Relaxed surfaces of Nb3W5 (Im-3m)

Miller indices refer to the conventional cell with roughly a = 6.4 Å. A slab's termination, or an adsorbate's site, needn't be the most stable one. Unless it was free, the lattice is the bulk crystal's, which may come from another functional.

A (110) slab (6 Nb and 10 W atoms), relaxed in RPBE with the first 8 atoms held:
16
Lattice="5.6063 0 0 -1.8688 5.2857 0 0 0 21.6463" pbc="T T F"
Nb 1.869 2.643 6.131
W 2.803 0 6.222
W -0.934 2.643 6.222
W 0 0 6.27
W 0.934 1.321 8.429
Nb 3.738 1.321 8.429
Nb 0 3.964 8.429
W 2.803 3.964 8.429
Nb 0 0 10.724
W 2.803 0 10.736
W -0.934 2.643 10.736
W 1.869 2.643 10.728
W 0.955 1.35 12.891
W 2.783 3.935 12.891
Nb 3.742 1.318 13.009
Nb -0.005 3.967 13.009

A (110) slab with H added as an adsorbate (1 H, 6 Nb and 10 W atoms), relaxed in RPBE with the first 8 atoms held:
17
Lattice="5.6063 0 0 -1.8688 5.2857 0 0 0 21.6463" pbc="T T F"
Nb 1.869 2.643 6.131
W 2.803 0 6.222
W -0.934 2.643 6.222
W 0 0 6.27
W 0.934 1.321 8.429
Nb 3.738 1.321 8.429
Nb 0 3.964 8.429
W 2.803 3.964 8.429
Nb 0.004 0.001 10.731
W -0.926 2.638 10.734
W 1.867 2.641 10.733
W 0.94 5.284 10.747
W 0.952 1.35 12.905
W 2.809 3.92 12.891
Nb 3.776 1.316 13.038
Nb 0.009 3.938 13.033
H 2.165 0.451 14.086

A (110) slab with H added as an adsorbate (1 H, 6 Nb and 10 W atoms), relaxed in RPBE with the first 8 atoms held:
17
Lattice="5.6063 0 0 -1.8688 5.2857 0 0 0 21.6463" pbc="T T F"
Nb 1.869 2.643 6.131
W 2.803 0 6.222
W -0.934 2.643 6.222
W 0 0 6.27
W 0.934 1.321 8.429
Nb 3.738 1.321 8.429
Nb 0 3.964 8.429
W 2.803 3.964 8.429
W 2.805 0 10.745
W -0.933 2.641 10.745
W 1.871 2.641 10.719
Nb -1.866 5.284 10.733
W 0.968 1.36 12.917
W 2.778 3.92 12.917
Nb 3.736 1.323 13.021
Nb 0.013 3.955 13.024
H 5.302 0.215 13.95

A (110) slab with OH added as an adsorbate (1 H, 6 Nb, 1 O and 10 W atoms), relaxed in RPBE with the first 8 atoms held:
18
Lattice="5.6063 0 0 -1.8688 5.2857 0 0 0 21.6463" pbc="T T F"
Nb 1.869 2.643 6.131
W 2.803 0 6.222
W -0.934 2.643 6.222
W 0 0 6.27
W 0.934 1.321 8.429
Nb 3.738 1.321 8.429
Nb 0 3.964 8.429
W 2.803 3.964 8.429
W -0.924 2.635 10.716
W 1.866 2.64 10.735
Nb -1.864 5.285 10.734
W 2.805 0.001 10.761
W 0.903 1.384 12.931
W 2.848 3.892 12.867
Nb -0.004 3.926 13.049
Nb 3.783 1.335 13.051
O 2.231 0.399 14.405
H 2.105 0.499 15.361

A (110) slab with OH added as an adsorbate (1 H, 6 Nb, 1 O and 10 W atoms), relaxed in RPBE with the first 8 atoms held:
18
Lattice="5.6063 0 0 -1.8688 5.2857 0 0 0 21.6463" pbc="T T F"
Nb 1.869 2.643 6.131
W 2.803 0 6.222
W -0.934 2.643 6.222
W 0 0 6.27
W 0.934 1.321 8.429
Nb 3.738 1.321 8.429
Nb 0 3.964 8.429
W 2.803 3.964 8.429
Nb 0 0 10.741
W -0.934 2.643 10.701
W 1.869 2.643 10.739
W 2.803 0 10.756
W 0.894 1.387 12.909
W 2.844 3.898 12.909
Nb 3.781 1.375 13.037
Nb -0.044 3.911 13.037
O 2.803 0 14.422
H 2.803 0 15.393
